Relaxed point defects in NbTi2WC4 (P63/mmc)

Each is one defect in a periodic cell, named by the atoms that it adds and removes. Nearby atoms may have rearranged, and its site needn't be the most stable one. Unless it was free, the lattice is the bulk crystal's, which may come from another functional.

Cu in place of one Ti atom (C56CuNb14Ti27W14), relaxed in r2SCAN:
112
Lattice="-1.5304 -7.952 0 -6.1215 5.3013 0 12.2429 10.6027 -20.5153" pbc="T T T"
Nb 9.185 5.302 -20.513
C 7.654 4.419 -19.178
C 6.124 7.07 -19.179
C 9.184 7.07 -19.179
C 4.594 9.72 -19.178
C 7.654 9.72 -19.179
C 10.715 9.72 -19.18
C 6.124 12.371 -19.178
Ti 9.185 3.536 -17.935
Ti 4.593 6.186 -17.935
Ti 7.654 6.186 -17.935
Ti 6.124 8.836 -17.936
Ti 9.184 8.837 -17.938
Ti 4.594 11.488 -17.935
Ti 7.654 11.487 -17.936
C 7.654 2.651 -16.664
C 3.063 5.303 -16.665
C 6.124 5.302 -16.663
C 9.184 5.302 -16.662
C 4.594 7.953 -16.662
C 7.654 7.952 -16.665
C 6.123 10.604 -16.662
W 6.125 1.767 -15.383
W 4.593 4.419 -15.379
W 7.653 4.418 -15.378
W 3.061 7.068 -15.383
W 6.123 7.069 -15.379
W 4.593 9.72 -15.378
W 3.063 12.372 -15.383
C 6.124 0.001 -14.103
C 4.594 2.649 -14.1
C 3.062 5.303 -14.103
C 6.123 5.303 -14.099
C 1.532 7.952 -14.103
C 4.591 7.953 -14.101
C 3.064 10.606 -14.1
Ti 1.532 6.186 -12.853
Ti 4.588 0.881 -12.826
Ti 3.069 3.533 -12.827
Ti 6.121 3.536 -12.843
Ti 4.595 6.189 -12.843
Ti 3.062 8.843 -12.825
Ti 1.533 11.485 -12.844
C 4.597 -0.884 -11.585
C 3.063 1.768 -11.586
C 1.537 4.419 -11.589
C 4.593 4.423 -11.585
C 0 7.066 -11.589
C 3.061 7.073 -11.588
C 1.529 9.718 -11.586
Nb 0.019 5.28 -10.256
Nb 3.075 5.329 -10.256
Nb 1.505 7.949 -10.256
Nb 3.065 0.018 -10.238
Nb 1.546 2.642 -10.239
Nb 4.578 2.646 -10.24
Nb -1.527 2.652 -10.247
C 1.477 0.855 -8.973
C 3.065 3.6 -8.973
C -1.473 6.152 -8.974
C 3.065 -1.753 -8.911
C 0.013 3.527 -8.911
C 1.533 6.186 -8.935
C -0.01 8.833 -8.911
Cu 3.065 1.77 -7.97
Ti 3.057 -3.563 -7.651
Ti 1.551 -0.854 -7.652
Ti 0.032 1.778 -7.651
Ti 1.55 4.389 -7.654
Ti -0.031 7.07 -7.654
Ti -1.55 4.439 -7.65
C 1.53 -2.655 -6.404
C -3.047 0.007 -6.388
C 0.009 0.001 -6.403
C 3.062 -0.012 -6.388
C -1.528 2.652 -6.398
C 1.522 2.659 -6.388
C -0.001 5.308 -6.403
W 1.53 -4.421 -5.142
W 0.002 -1.766 -5.123
W -1.511 0.892 -5.106
W 1.538 0.885 -5.142
W -3.062 3.517 -5.106
W -0.012 3.547 -5.106
W -1.531 6.191 -5.142
C -3.055 0.003 -3.85
C 1.53 2.655 -3.85
C -1.537 -2.639 -3.841
C 0.015 0.005 -3.841
C -4.593 2.64 -3.841
C -1.528 2.652 -3.831
C -3.06 5.3 -3.85
Ti -3.06 -3.532 -2.584
Ti 0.003 -3.532 -2.587
Ti -4.589 -0.882 -2.593
Ti -1.528 -0.883 -2.587
Ti -3.059 1.768 -2.585
Ti 0.003 1.769 -2.585
Ti -4.59 4.42 -2.587
C -1.529 -4.416 -1.331
C -6.118 -1.765 -1.335
C -3.06 -1.764 -1.335
C 0.002 -1.766 -1.333
C -4.59 0.883 -1.335
C -1.528 0.885 -1.331
C -3.059 3.535 -1.331
Nb -7.65 -2.65 0.001
Nb -4.588 -2.649 0
Nb -1.526 -2.649 0
Nb -6.119 0.001 0
Nb -3.06 0.001 0
Nb -4.589 2.653 0.001

Cu in place of one Nb atom (C56CuNb13Ti28W14), relaxed in r2SCAN:
112
Lattice="-1.5304 -7.952 0 -6.1215 5.3013 0 12.2429 10.6027 -20.5153" pbc="T T T"
Nb 9.2 5.265 -20.507
Nb 7.614 7.959 -20.508
Nb 10.739 7.985 -20.508
C 7.665 4.407 -19.189
C 6.158 7.048 -19.173
C 9.184 7.069 -19.183
C 7.638 9.717 -19.19
C 10.679 9.702 -19.173
C 4.595 9.76 -19.173
C 6.129 12.386 -19.189
Ti 9.194 3.524 -17.959
Ti 4.6 6.201 -17.959
Ti 6.109 8.834 -17.959
Ti 7.673 6.169 -17.911
Ti 9.161 8.829 -17.911
Ti 4.6 11.512 -17.911
Ti 7.655 11.487 -17.949
C 7.651 2.649 -16.673
C 3.063 5.308 -16.67
C 6.127 5.3 -16.673
C 9.189 5.299 -16.67
C 7.649 7.95 -16.67
C 4.593 7.953 -16.679
C 6.123 10.607 -16.673
W 6.121 1.769 -15.392
W 4.595 4.42 -15.392
W 7.654 4.416 -15.392
W 3.061 7.069 -15.398
W 6.124 7.068 -15.398
W 4.594 9.721 -15.398
W 3.062 12.371 -15.386
C 4.592 2.654 -14.11
C 3.065 5.303 -14.11
C 6.126 5.303 -14.111
C 1.531 7.951 -14.111
C 4.593 7.953 -14.113
C 7.652 7.955 -14.11
C 3.062 10.602 -14.11
Ti 4.593 0.886 -12.841
Ti 3.063 3.535 -12.838
Ti 6.124 3.536 -12.838
Ti 1.534 6.186 -12.839
Ti 4.594 6.187 -12.841
Ti 3.063 8.837 -12.841
Ti 1.532 11.488 -12.839
C 4.593 -0.882 -11.595
C 3.063 1.768 -11.595
C 1.533 4.419 -11.594
C 4.594 4.419 -11.594
C 0.002 7.07 -11.594
C 3.063 7.07 -11.595
C 1.533 9.72 -11.594
Nb 3.063 0.002 -10.258
Nb -1.528 2.652 -10.257
Nb 1.532 2.652 -10.257
Nb 4.593 2.651 -10.256
Nb 0.003 5.303 -10.257
Nb 3.064 5.302 -10.257
Nb 1.533 7.953 -10.256
C 3.063 -1.765 -8.92
C 1.533 0.885 -8.919
C 4.594 0.885 -8.92
C 0.002 3.535 -8.919
C 3.063 3.535 -8.92
C 1.533 6.187 -8.919
C 0.003 8.837 -8.919
Ti 3.063 -3.534 -7.674
Ti 1.532 -0.882 -7.673
Ti 0.002 1.768 -7.673
Ti 3.062 1.768 -7.675
Ti -1.528 4.419 -7.676
Ti 1.533 4.419 -7.675
Ti 0.003 7.069 -7.673
C 1.534 -2.647 -6.404
C -3.057 0 -6.403
C 0.003 0.001 -6.4
C 3.064 0.004 -6.403
C -1.53 2.652 -6.403
C 1.531 2.652 -6.403
C 0.004 5.301 -6.404
W 1.533 -4.416 -5.127
W 0.002 -1.767 -5.116
W -1.528 0.886 -5.116
W 1.535 0.885 -5.116
W -3.058 3.538 -5.122
W 0.001 3.535 -5.122
W -1.525 6.185 -5.122
C 0.002 -5.305 -3.843
C -1.528 -2.652 -3.841
C -3.053 0.005 -3.843
C 0.002 0.002 -3.835
C -4.594 2.655 -3.843
C -1.531 2.654 -3.841
C -3.055 5.305 -3.841
Ti -0.004 -3.557 -2.602
Ti -3.059 -3.532 -2.565
Ti -4.566 -0.875 -2.603
Ti -1.513 -0.879 -2.555
Ti -3.077 1.786 -2.602
Ti -0.004 1.754 -2.555
Ti -4.599 4.431 -2.554
C -1.533 -4.431 -1.324
C -3.043 -1.763 -1.324
C 0.001 -1.805 -1.34
C -6.084 -1.747 -1.34
C -4.589 0.885 -1.331
C -1.562 0.907 -1.341
C -3.069 3.548 -1.324
Nb -6.144 -0.031 -0.006
Nb -3.019 -0.004 -0.006
Cu 0 0.001 -0.001
Nb -4.604 2.69 -0.006

Cu in place of one W atom (C56CuNb14Ti28W13), relaxed in r2SCAN:
112
Lattice="-1.5304 -7.952 0 -6.1215 5.3013 0 12.2429 10.6027 -20.5153" pbc="T T T"
Nb 9.185 5.306 -20.5
Nb 10.708 7.94 -20.505
Nb 4.591 7.951 -20.5
Nb 7.641 7.959 -20.503
Nb 6.126 10.604 -20.501
Nb 9.194 10.606 -20.506
C 7.661 4.426 -19.19
C 6.118 7.071 -19.183
C 9.18 7.07 -19.179
C 4.593 9.72 -19.16
C 7.659 9.723 -19.179
C 10.715 9.716 -19.178
C 6.129 12.369 -19.186
Ti 4.586 6.16 -17.96
Ti 7.634 6.203 -17.963
Ti 9.184 8.835 -17.958
Ti 7.679 11.494 -17.958
Ti 9.201 3.543 -17.892
Ti 6.118 8.859 -17.886
Ti 4.604 11.47 -17.886
C 7.669 2.659 -16.663
C 6.122 5.303 -16.694
C 9.138 5.329 -16.668
C 4.587 7.898 -16.667
C 7.634 7.963 -16.662
C 6.178 10.632 -16.684
C 4.59 13.231 -16.664
W 6.129 1.791 -15.385
W 4.619 4.411 -15.386
W 7.615 4.445 -15.386
W 3.059 7.026 -15.386
W 6.117 7.033 -15.386
Cu 4.31 9.555 -15.389
W 3.033 12.382 -15.386
C 4.648 2.681 -14.087
C 3.06 5.279 -14.109
C 6.123 5.302 -14.079
C 4.588 7.897 -14.105
C 1.548 7.96 -14.109
C 7.634 7.964 -14.111
C 3.016 10.628 -14.105
Ti 4.586 0.907 -12.886
Ti 3.076 3.517 -12.886
Ti 3.079 8.846 -12.881
Ti 6.149 3.543 -12.814
Ti 1.533 6.184 -12.815
Ti 4.586 6.16 -12.814
Ti 1.512 11.507 -12.81
C 4.588 -0.882 -11.589
C 3.064 1.768 -11.614
C 1.529 4.419 -11.594
C 4.599 4.416 -11.587
C 0.008 7.073 -11.592
C 3.064 7.065 -11.595
C 1.54 9.728 -11.582
Nb 3.062 -0.001 -10.274
Nb 1.534 2.654 -10.273
Nb 4.596 2.652 -10.273
Nb -0.009 5.309 -10.269
Nb 3.058 5.289 -10.268
Nb 6.121 5.301 -10.257
Nb 1.542 7.956 -10.267
C 3.063 -1.762 -8.925
C 1.535 0.887 -8.927
C 4.593 0.886 -8.926
C 0.006 3.537 -8.924
C 3.064 3.535 -8.927
C 1.534 6.187 -8.927
C 0.003 8.834 -8.924
Ti 3.064 -3.532 -7.678
Ti 1.534 -0.882 -7.682
Ti 0.004 1.769 -7.678
Ti 3.065 1.769 -7.687
Ti -1.525 4.422 -7.677
Ti 1.534 4.419 -7.681
Ti 0.004 7.071 -7.683
C 1.534 -2.648 -6.412
C -3.056 0.004 -6.411
C 0.004 0.003 -6.411
C 3.064 0.003 -6.412
C -1.526 2.653 -6.41
C 1.535 2.654 -6.411
C 0.004 5.303 -6.411
W 1.534 -4.415 -5.131
W 0.004 -1.763 -5.132
W -1.526 0.887 -5.128
W 1.534 0.886 -5.129
W -3.057 3.537 -5.13
W 0.003 3.537 -5.128
W -1.527 6.189 -5.128
C 0.003 -5.299 -3.847
C -1.527 -2.647 -3.847
C -3.058 0.003 -3.847
C 0.003 0.003 -3.846
C -4.588 2.653 -3.848
C -1.527 2.653 -3.846
C -3.058 5.304 -3.847
Ti -3.058 -3.533 -2.577
Ti 0.002 -3.532 -2.582
Ti -4.588 -0.881 -2.575
Ti -1.528 -0.882 -2.577
Ti -3.058 1.769 -2.58
Ti 0.003 1.77 -2.569
Ti -4.588 4.422 -2.581
C -1.527 -4.417 -1.332
C -6.121 -1.764 -1.331
C -3.058 -1.765 -1.331
C 0.002 -1.763 -1.334
C -4.589 0.883 -1.335
C -1.526 0.886 -1.331
C -3.055 3.537 -1.334
Nb -4.592 2.649 -0.002

Cu in place of one C atom (C55CuNb14Ti28W14), relaxed in r2SCAN:
112
Lattice="-1.5304 -7.952 0 -6.1215 5.3013 0 12.2429 10.6027 -20.5153" pbc="T T T"
Nb 10.708 7.909 -20.504
Nb 7.618 7.979 -20.504
Nb 9.223 10.62 -20.504
Nb 7.652 13.254 -20.495
C 7.656 4.412 -19.173
C 6.125 7.075 -19.174
C 9.188 7.067 -19.179
C 7.647 9.715 -19.179
C 10.712 9.726 -19.179
C 6.115 12.368 -19.173
Cu 4.591 9.719 -19.093
Ti 7.685 6.131 -17.954
Ti 4.62 6.242 -17.953
Ti 9.182 8.836 -17.984
Ti 7.588 11.484 -17.953
Ti 9.026 3.449 -17.797
Ti 6.274 8.743 -17.797
Ti 4.595 11.665 -17.798
C 6.122 5.301 -16.656
C 9.179 5.304 -16.653
C 4.59 7.947 -16.653
C 6.125 10.604 -16.653
C 7.628 2.637 -16.624
C 3.062 5.328 -16.626
C 7.675 7.937 -16.625
W 6.112 1.768 -15.355
W 4.599 4.415 -15.357
W 7.649 4.425 -15.358
W 3.067 7.074 -15.355
W 6.116 7.061 -15.358
W 4.59 9.718 -15.39
W 3.063 12.361 -15.355
C 6.115 -0.001 -14.085
C 4.59 2.653 -14.087
C 3.064 5.296 -14.084
C 6.121 5.301 -14.084
C 1.533 7.957 -14.084
C 4.594 7.951 -14.088
C 3.059 10.6 -14.087
Ti 4.589 0.884 -12.82
Ti 3.061 3.533 -12.819
Ti 6.125 3.535 -12.817
Ti 1.53 6.185 -12.825
Ti 4.589 6.181 -12.818
Ti 3.061 8.837 -12.819
Ti 1.528 11.49 -12.817
C 4.59 -0.883 -11.584
C 3.061 1.767 -11.585
C 1.53 4.417 -11.585
C 4.591 4.417 -11.583
C 0 7.068 -11.585
C 3.061 7.069 -11.585
C 1.531 9.719 -11.583
Nb 3.063 0 -10.254
Nb 1.529 2.649 -10.254
Nb -1.531 2.651 -10.253
Nb 4.589 2.652 -10.254
Nb 0.001 5.302 -10.254
Nb 3.06 5.301 -10.255
Nb 1.53 7.95 -10.254
C 3.06 -1.767 -8.924
C 1.53 0.884 -8.925
C 4.591 0.883 -8.924
C 0 3.535 -8.925
C 3.061 3.534 -8.925
C 1.53 6.185 -8.924
C 0 8.835 -8.925
Ti 3.061 -3.534 -7.684
Ti 1.53 -0.884 -7.686
Ti 0 1.767 -7.684
Ti 3.062 1.766 -7.684
Ti -1.531 4.418 -7.683
Ti 1.531 4.418 -7.687
Ti 0 7.067 -7.685
C 1.53 -2.651 -6.424
C -0.001 0 -6.425
C 3.06 0.001 -6.424
C 1.531 2.649 -6.425
C -1.53 2.652 -6.425
C 0 5.3 -6.424
C -1.529 7.953 -6.424
W 1.53 -4.419 -5.151
W -0.001 -1.766 -5.151
W -3.06 3.535 -5.15
W -1.529 0.886 -5.149
W 1.528 0.884 -5.149
W 0.001 3.532 -5.149
W -1.531 6.186 -5.147
C -1.531 -2.65 -3.868
C -3.06 0 -3.868
C -0.002 0.001 -3.871
C 1.53 2.649 -3.871
C -4.591 2.651 -3.872
C -1.529 2.652 -3.871
C -3.06 5.303 -3.868
Ti -3.057 -3.531 -2.617
Ti -0.007 -3.525 -2.609
Ti -4.59 -0.888 -2.616
Ti -1.534 -0.881 -2.616
Ti -3.064 1.757 -2.608
Ti 0.001 1.768 -2.584
Ti -4.58 4.42 -2.608
C -1.53 -4.418 -1.363
C -6.122 -1.766 -1.363
C -0.005 -1.778 -1.374
C -4.579 0.885 -1.374
C -1.53 0.884 -1.363
C -3.068 3.544 -1.374
C -3.061 -1.767 -1.341
Nb -3.154 -5.225 -0.107
Nb -0.018 -0.119 -0.107
Nb -6.008 0.044 -0.107
